Relaxed structures from a DFT study of Si on Ga's site at the As core of the 90° Shockley partial in GaAs (F-43m)

They can include metastable forms and reference structures, such as a clean host or a free molecule. Learned potentials proposed many of the starting structures, and made any amorphous part.

The defect in the dipole's cell (As288Ga287Si, charge +1), relaxed in r2SCAN:
576
Lattice="19.6274 -19.6999 0.0151 21.968 19.6999 -0.0305 0 0 16.0337" pbc="T T T"
Ga 22.733 -15.992 0.009
As 15.675 -13.547 0.009
As 22.628 -13.536 0.007
Ga 18.004 -12.716 0.011
As 10.983 -10.258 0.021
As 17.968 -10.256 0.007
Ga 20.291 -9.436 0.005
As 20.325 -6.977 0.005
As 27.203 -6.99 -0.002
Ga 22.643 -6.153 0.002
Ga 29.505 -6.204 0.017
Ga 8.596 -6.116 0.017
Ga 15.706 -6.14 0
As 36.223 -3.821 -0.01
As 8.503 -3.661 0.017
As 22.766 -3.692 0
As 29.559 -3.744 0.01
Ga 3.81 -2.864 0.014
Ga 18.192 -2.869 0
As 18.535 -0.424 0
Ga 1.105 0.425 0.02
As 35.472 2.764 0.002
As 21.141 2.871 -0.005
Ga 16.64 3.747 -0.001
Ga 23.469 3.711 -0.007
Ga 37.797 3.698 -0.016
As 30.598 6.111 0.031
As 16.709 6.183 0.005
As 23.579 6.165 -0.003
Ga 19.002 6.987 -0.003
Ga 25.907 6.98 0.002
Ga 32.937 6.954 0
As 12.131 9.406 -0.014
As 19.022 9.435 0.002
As 25.945 9.44 -0.001
Ga 14.426 10.196 0.025
Ga 21.317 10.263 -0.006
Ga 28.27 10.264 0.011
As 21.279 12.721 -0.009
As 28.245 12.727 -0.006
Ga 16.686 13.431 -0.008
Ga 23.583 13.544 -0.012
As 23.471 16.001 -0.022
Ga 18.828 16.781 -0.019
As 3.441 -0.414 0.076
Ga 7.907 0.396 0.058
Ga 30.575 3.631 0.089
As 14.397 12.64 0.068
Ga 31.867 -3.021 0.206
Ga 13.889 0.614 0.268
As 32.414 -0.621 0.709
Ga 11.644 0.605 1.302
As 34.723 -0.591 1.713
Ga 12.18 -6.051 1.942
As 12.242 -3.57 1.851
As 28.794 -0.477 1.948
Ga 24.327 0.429 1.932
As 10.97 2.927 1.894
Ga 8.707 7.009 1.944
As 16.995 -16.802 2.022
Ga 19.306 -15.975 2.018
As 19.176 -13.528 2.013
As 26.049 -13.506 1.987
Ga 14.475 -12.748 2.017
Ga 21.484 -12.711 2.009
As 14.468 -10.267 2.007
As 21.443 -10.258 2.006
As 28.309 -10.258 1.988
Ga 30.618 -9.509 2
Ga 9.817 -9.39 2.029
Ga 16.804 -9.434 2.014
Ga 23.746 -9.432 2.006
As 30.608 -7.077 2.007
As 16.842 -6.967 2.018
As 23.771 -6.98 2.004
As 9.83 -6.899 2.016
Ga 19.18 -6.153 2.011
Ga 26.075 -6.175 2
As 5.022 -3.668 2.026
As 19.308 -3.693 2.015
As 26.167 -3.717 1.997
Ga 35.112 -3.046 1.997
Ga 21.644 -2.858 2
Ga 28.469 -2.935 2.014
Ga 14.686 -2.81 1.978
As 21.974 -0.409 1.983
Ga 17.501 0.409 2.03
Ga 39.254 0.453 1.988
As 4.241 2.873 1.999
As 17.716 2.867 2.003
As 24.635 2.876 1.987
Ga 34.137 3.545 2.03
Ga 20.018 3.698 2.003
Ga 27.004 3.676 1.998
Ga 6.497 3.753 1.959
Ga 13.212 3.815 1.968
As 27.085 6.144 2
As 34.108 6.051 1.985
As 13.27 6.235 2
As 20.126 6.153 2.003
Ga 15.573 6.979 2.009
Ga 22.432 6.989 2.002
Ga 29.43 6.95 2.042
As 15.579 9.417 2.024
As 22.47 9.447 2.001
As 29.461 9.435 2.014
Ga 17.869 10.231 2.009
Ga 24.784 10.274 2.001
As 17.831 12.682 2.011
As 24.759 12.735 1.996
Ga 20.113 13.523 1.993
Ga 27.078 13.571 2.001
As 19.999 15.986 1.984
Ga 22.283 16.819 1.977
As 21.935 19.276 1.969
Ga 32.892 -6.297 2.115
Ga 7.345 -2.792 2.063
As 15.212 -0.401 2.059
Ga 4.646 0.425 2.064
As 31.697 2.77 2.14
As 32.853 -3.854 2.238
As 7.027 -0.34 2.202
Ga 31.03 0.399 2.467
As 11.755 -0.363 3.632
Ga 11.194 -2.751 3.912
As 38.089 -0.432 3.928
Ga 27.646 0.408 3.903
Ga 35.742 0.441 3.912
Ga 9.86 3.797 3.923
As 9.847 6.23 3.94
As 20.444 -16.821 4.02
Ga 22.739 -15.993 4.021
As 15.682 -13.532 4.018
As 22.622 -13.543 4.014
Ga 18.009 -12.711 4.016
Ga 24.915 -12.722 4.007
As 10.985 -10.269 4.022
As 17.976 -10.255 4.013
As 24.867 -10.276 4.007
Ga 27.162 -9.481 3.997
Ga 13.307 -9.388 4.004
Ga 20.296 -9.438 4.011
As 20.33 -6.982 4.009
As 27.159 -7.046 4.004
As 13.325 -6.9 3.982
Ga 29.466 -6.337 4.011
Ga 22.643 -6.153 4.006
Ga 15.683 -6.11 4.02
Ga 8.674 -6.001 4.026
As 29.46 -3.92 4.001
As 36.234 -3.762 4.03
As 22.762 -3.697 4.002
As 15.78 -3.644 4.029
As 8.7 -3.494 4.03
Ga 3.782 -2.875 4.017
Ga 25.074 -2.874 3.997
Ga 18.163 -2.849 4.016
As 3.431 -0.421 4.012
As 25.348 -0.42 3.972
Ga 1.113 0.424 3.988
Ga 14.054 0.393 4.046
Ga 20.873 0.421 4.022
As 28.146 2.831 4.024
As 14.285 2.867 3.955
As 21.154 2.873 4.003
As 35.425 2.869 4.008
As 7.575 2.996 3.988
Ga 16.579 3.68 4.001
Ga 23.483 3.706 3.995
Ga 37.763 3.718 3.986
As 16.68 6.136 4.011
As 23.593 6.167 4
Ga 32.941 6.936 4.005
Ga 12.137 7.012 4.002
Ga 18.978 6.958 4.006
Ga 25.922 6.993 4.002
As 12.128 9.441 4.009
As 19.01 9.411 4.008
As 25.967 9.462 4.001
Ga 14.436 10.191 4.036
Ga 21.305 10.252 4.004
Ga 28.298 10.305 4.01
As 21.268 12.71 3.999
As 28.305 12.788 3.999
Ga 16.684 13.48 4.018
Ga 23.57 13.535 3.996
As 23.45 15.99 3.985
Ga 18.852 16.811 3.988
As 18.526 -0.406 4.074
Ga 30.561 3.618 4.139
As 30.594 6.1 4.072
As 14.42 12.624 4.078
Ga 31.664 -3.041 4.249
Ga 8.068 0.606 4.287
As 31.152 -0.639 4.779
Ga 10.308 0.595 5.327
As 28.848 -0.621 5.764
As 34.77 -0.48 5.923
Ga 39.26 0.429 5.943
As 10.94 2.918 5.904
As 16.964 -16.818 6.019
Ga 19.279 -15.989 6.022
As 19.166 -13.537 6.022
As 26.046 -13.506 6.024
Ga 14.511 -12.694 6.021
Ga 21.476 -12.72 6.02
As 21.435 -10.266 6.018
As 28.309 -10.263 6.001
As 14.488 -10.23 6.006
Ga 30.609 -9.489 6.029
Ga 9.818 -9.395 6.027
Ga 16.821 -9.42 6.015
Ga 23.737 -9.443 6.009
As 30.601 -7.057 6.038
As 16.857 -6.962 6.009
As 23.756 -6.994 6.012
As 9.829 -6.904 6.027
Ga 19.191 -6.15 6.012
Ga 26.06 -6.204 6.01
Ga 12.177 -6.053 6.006
As 26.126 -3.757 6.01
As 4.996 -3.698 6.013
As 19.319 -3.696 6.008
As 12.229 -3.566 6.005
Ga 28.423 -3.027 5.985
Ga 21.654 -2.863 6.008
Ga 35.074 -2.945 6.02
Ga 7.305 -2.812 6.012
As 21.99 -0.416 6.017
Ga 24.306 0.441 5.997
As 4.236 2.877 6.013
As 17.695 2.863 6.011
As 24.619 2.886 6.008
Ga 13.231 3.708 5.969
Ga 20.011 3.687 6.004
Ga 26.971 3.704 6.002
Ga 34.228 3.699 6.049
Ga 6.502 3.754 6.018
As 20.121 6.146 6.009
As 13.256 6.158 5.989
As 27.075 6.164 6.013
As 34.157 6.157 6.012
Ga 8.711 6.997 5.962
Ga 15.552 6.954 6.016
Ga 22.43 6.978 6.004
Ga 29.417 6.979 6.049
As 15.572 9.398 6.036
As 22.466 9.437 6.006
As 29.456 9.453 6.022
Ga 17.864 10.218 6.011
Ga 24.78 10.26 6.004
As 17.836 12.668 6.01
As 24.748 12.719 5.999
Ga 20.114 13.527 6.003
Ga 27.065 13.549 5.996
As 20.005 15.986 5.994
Ga 22.288 16.827 5.991
As 21.975 19.288 5.967
Ga 32.895 -6.296 6.093
Ga 14.642 -2.782 6.055
As 6.745 -0.403 6.091
Ga 4.464 0.414 6.051
Ga 17.326 0.418 6.071
As 32.865 -3.86 6.172
As 14.933 -0.333 6.196
As 31.905 2.83 6.154
Ga 32.546 0.451 6.463
As 10.194 -0.39 7.637
Ga 10.814 -2.777 7.912
As 25.506 -0.419 7.938
Ga 27.894 0.423 7.898
Ga 35.925 0.396 7.888
Ga 9.874 3.766 7.924
As 20.434 -16.822 8.027
Ga 22.728 -15.994 8.026
As 15.683 -13.525 8.027
As 22.627 -13.538 8.023
Ga 18.007 -12.704 8.028
Ga 24.91 -12.68 8.016
As 10.982 -10.249 8.038
As 17.973 -10.246 8.024
As 24.88 -10.236 8.016
Ga 13.316 -9.411 8.014
Ga 20.294 -9.431 8.022
Ga 27.184 -9.44 8.004
As 20.327 -6.973 8.022
As 27.201 -6.991 8.015
As 13.357 -6.941 7.99
Ga 22.644 -6.151 8.019
Ga 29.503 -6.204 8.034
Ga 8.596 -6.118 8.033
Ga 15.706 -6.138 8.017
As 36.226 -3.794 8.004
As 8.502 -3.661 8.033
As 15.834 -3.683 8.011
As 22.765 -3.691 8.017
As 29.56 -3.744 8.028
Ga 3.809 -2.865 8.031
Ga 18.193 -2.867 8.017
Ga 25.083 -2.862 8.009
As 18.536 -0.423 8.017
As 38.218 -0.435 7.967
Ga 1.109 0.42 8.04
Ga 20.856 0.423 8
As 35.446 2.83 8.023
As 7.63 2.876 7.998
As 21.141 2.872 8.012
As 28.182 2.861 7.983
As 14.359 2.997 8.006
Ga 16.64 3.747 8.015
Ga 23.469 3.711 8.01
Ga 37.758 3.72 8.005
As 30.6 6.112 8.047
As 9.841 6.2 7.961
As 16.709 6.184 8.021
As 23.58 6.166 8.014
Ga 12.138 6.973 7.991
Ga 19.001 6.99 8.014
Ga 25.908 6.981 8.018
Ga 32.936 6.965 8.017
As 12.132 9.406 8.003
As 19.02 9.438 8.019
As 25.945 9.441 8.015
Ga 14.427 10.198 8.041
Ga 21.317 10.264 8.011
Ga 28.27 10.265 8.027
As 21.278 12.72 8.008
As 28.245 12.728 8.011
Ga 16.683 13.461 8.007
Ga 23.581 13.545 8.005
As 23.471 16 7.996
Ga 18.846 16.8 7.998
As 3.445 -0.415 8.094
Ga 7.902 0.395 8.074
Ga 30.578 3.629 8.101
As 14.402 12.639 8.083
Ga 31.867 -3.018 8.23
Ga 13.888 0.614 8.284
As 32.428 -0.627 8.741
Ga 11.643 0.604 9.318
As 34.72 -0.617 9.775
As 12.242 -3.569 9.868
As 10.97 2.927 9.911
As 16.986 -16.81 10.025
Ga 19.294 -15.978 10.031
As 19.176 -13.529 10.027
As 26.047 -13.508 10.004
Ga 14.473 -12.736 10.03
Ga 21.483 -12.711 10.025
As 14.469 -10.258 10.025
As 21.443 -10.258 10.023
As 28.306 -10.261 10.004
Ga 30.614 -9.515 10.017
Ga 9.818 -9.389 10.048
Ga 16.806 -9.429 10.03
Ga 23.745 -9.432 10.023
As 30.603 -7.085 10.023
As 16.843 -6.963 10.035
As 23.771 -6.98 10.021
As 9.83 -6.898 10.034
Ga 19.181 -6.151 10.028
Ga 26.075 -6.175 10.017
Ga 12.18 -6.05 9.96
As 5.021 -3.668 10.045
As 19.308 -3.691 10.033
As 26.166 -3.717 10.014
Ga 35.1 -3.038 10.022
Ga 21.645 -2.857 10.018
Ga 28.468 -2.932 10.028
Ga 14.686 -2.81 9.995
As 28.79 -0.473 9.965
As 21.975 -0.408 10.001
Ga 17.501 0.41 10.047
Ga 24.328 0.429 9.95
Ga 39.275 0.44 9.98
As 4.239 2.872 10.015
As 17.716 2.868 10.02
As 24.635 2.876 10.004
Ga 34.146 3.581 10.018
Ga 20.018 3.698 10.019
Ga 27.003 3.677 10.013
Ga 6.495 3.751 9.976
Ga 13.212 3.815 9.985
As 27.086 6.144 10.017
As 34.103 6.078 10.011
As 13.27 6.234 10.017
As 20.126 6.154 10.018
Ga 8.705 7.006 9.961
Ga 15.573 6.979 10.026
Ga 22.432 6.99 10.019
As 15.579 9.416 10.041
As 22.469 9.448 10.019
As 29.462 9.436 10.031
Ga 17.867 10.237 10.024
Ga 24.783 10.275 10.018
As 17.829 12.688 10.023
As 24.758 12.736 10.013
Ga 20.114 13.522 10.013
Ga 27.077 13.572 10.019
As 20.004 15.977 9.999
Ga 22.283 16.818 9.997
As 21.954 19.275 10.002
Ga 32.887 -6.312 10.128
Ga 7.344 -2.793 10.081
As 15.211 -0.4 10.076
Ga 4.641 0.423 10.085
Ga 29.432 6.952 10.057
As 32.853 -3.879 10.25
As 7.024 -0.34 10.221
As 31.704 2.778 10.152
Ga 31.029 0.406 10.46
As 11.755 -0.363 11.649
Ga 11.194 -2.751 11.929
As 38.077 -0.433 11.922
Ga 27.649 0.408 11.921
Ga 35.718 0.432 11.901
Ga 9.86 3.797 11.939
As 20.445 -16.821 12.032
Ga 22.739 -15.993 12.037
As 15.681 -13.534 12.028
As 22.622 -13.543 12.03
Ga 18.008 -12.712 12.028
Ga 24.915 -12.722 12.023
As 10.985 -10.267 12.047
As 17.975 -10.256 12.029
As 24.867 -10.276 12.024
Ga 27.162 -9.48 12.013
Ga 13.307 -9.387 12.023
Ga 20.296 -9.438 12.027
As 20.33 -6.982 12.026
As 27.159 -7.045 12.021
As 13.325 -6.9 12
Ga 29.467 -6.337 12.026
Ga 22.643 -6.153 12.023
Ga 15.683 -6.109 12.037
Ga 8.674 -6.001 12.044
As 29.46 -3.919 12.015
As 36.235 -3.765 12.046
As 22.762 -3.697 12.019
As 15.78 -3.644 12.046
As 8.7 -3.494 12.048
Ga 3.781 -2.875 12.038
Ga 25.075 -2.874 12.014
Ga 18.163 -2.849 12.034
As 3.43 -0.421 12.04
As 25.351 -0.42 11.991
Ga 1.112 0.424 12.018
Ga 20.873 0.421 12.039
As 28.144 2.833 12.041
As 14.285 2.867 11.972
As 21.154 2.873 12.019
As 35.422 2.864 12.003
As 7.575 2.996 12.005
Ga 16.579 3.68 12.018
Ga 23.483 3.706 12.012
Ga 37.761 3.715 11.986
As 16.68 6.136 12.028
As 9.847 6.229 11.957
As 23.593 6.168 12.017
Ga 32.942 6.938 12.028
Ga 12.137 7.011 12.019
Ga 18.978 6.958 12.021
Ga 25.922 6.993 12.018
As 12.128 9.44 12.025
As 19.009 9.411 12.022
As 25.968 9.462 12.018
Ga 21.304 10.252 12.023
Ga 28.298 10.305 12.027
As 21.267 12.71 12.019
As 28.305 12.788 12.016
Ga 16.683 13.476 12.035
Ga 23.57 13.534 12.015
As 23.45 15.99 12.006
Ga 18.851 16.812 11.993
As 18.525 -0.406 12.091
Ga 14.054 0.393 12.063
Ga 30.556 3.622 12.139
As 30.594 6.103 12.09
Ga 14.437 10.187 12.053
As 14.42 12.619 12.092
Ga 31.669 -3.049 12.248
Ga 8.069 0.606 12.305
As 31.167 -0.641 12.772
Ga 10.308 0.595 13.343
As 28.865 -0.618 13.779
Ga 39.229 0.438 13.928
As 10.94 2.919 13.921
As 16.974 -16.813 14.019
Ga 19.292 -15.987 14.034
As 19.166 -13.536 14.037
As 26.047 -13.504 14.041
Ga 14.513 -12.703 14.034
Ga 21.477 -12.719 14.036
As 21.435 -10.265 14.034
As 28.31 -10.261 14.017
As 14.487 -10.238 14.024
Ga 30.611 -9.486 14.045
Ga 9.818 -9.394 14.048
Ga 16.82 -9.424 14.032
Ga 23.737 -9.443 14.026
As 16.856 -6.966 14.026
As 23.758 -6.993 14.029
As 9.829 -6.904 14.046
Ga 19.19 -6.152 14.029
Ga 26.062 -6.203 14.027
Ga 12.176 -6.053 14.024
As 26.13 -3.754 14.026
As 4.997 -3.698 14.032
As 19.319 -3.697 14.025
As 12.23 -3.567 14.022
Ga 28.428 -3.023 13.999
Ga 35.089 -2.969 14.045
Ga 21.653 -2.863 14.025
Ga 7.306 -2.812 14.03
As 34.791 -0.465 13.997
As 21.99 -0.416 14.034
Ga 24.306 0.441 14.014
As 4.237 2.878 14.029
As 17.695 2.863 14.027
As 24.619 2.886 14.025
Ga 13.231 3.707 13.986
Ga 20.011 3.686 14.02
Ga 26.971 3.705 14.018
Ga 34.229 3.67 14.034
Ga 6.504 3.755 14.034
As 20.121 6.146 14.025
As 34.163 6.136 14.037
As 13.256 6.158 14.007
As 27.074 6.164 14.03
Ga 8.712 6.999 13.979
Ga 15.553 6.952 14.033
Ga 22.43 6.977 14.021
As 22.466 9.436 14.023
As 29.455 9.453 14.04
Ga 17.866 10.212 14.027
Ga 24.781 10.259 14.022
As 17.838 12.661 14.024
As 24.749 12.718 14.016
Ga 20.112 13.528 14.023
Ga 27.066 13.548 14.014
As 19.999 15.996 14.008
Ga 22.286 16.828 14.01
As 21.949 19.288 13.996
As 30.605 -7.053 14.054
Ga 32.9 -6.295 14.105
Ga 14.642 -2.782 14.073
As 6.747 -0.403 14.111
Ga 4.469 0.415 14.072
Ga 17.326 0.418 14.087
Ga 29.415 6.978 14.065
As 15.572 9.397 14.055
As 32.867 -3.852 14.183
As 14.932 -0.333 14.213
As 31.898 2.835 14.168
Ga 32.52 0.462 14.481
As 10.197 -0.39 15.653
Ga 10.815 -2.777 15.929
Ga 27.9 0.421 15.916
Si 35.891 0.375 15.909
Ga 9.875 3.767 15.941
As 20.438 -16.819 16.043
Ga 24.912 -12.678 16.033
As 24.882 -10.235 16.032
Ga 13.316 -9.417 16.031
Ga 27.186 -9.439 16.021
As 13.356 -6.945 16.007
As 15.833 -3.685 16.028
Ga 25.084 -2.863 16.025
As 25.509 -0.42 15.954
As 38.149 -0.407 15.982
Ga 20.855 0.422 16.017
As 7.631 2.877 16.015
As 28.182 2.86 16
As 14.359 2.997 16.023
As 9.841 6.201 15.977
Ga 12.138 6.974 16.008
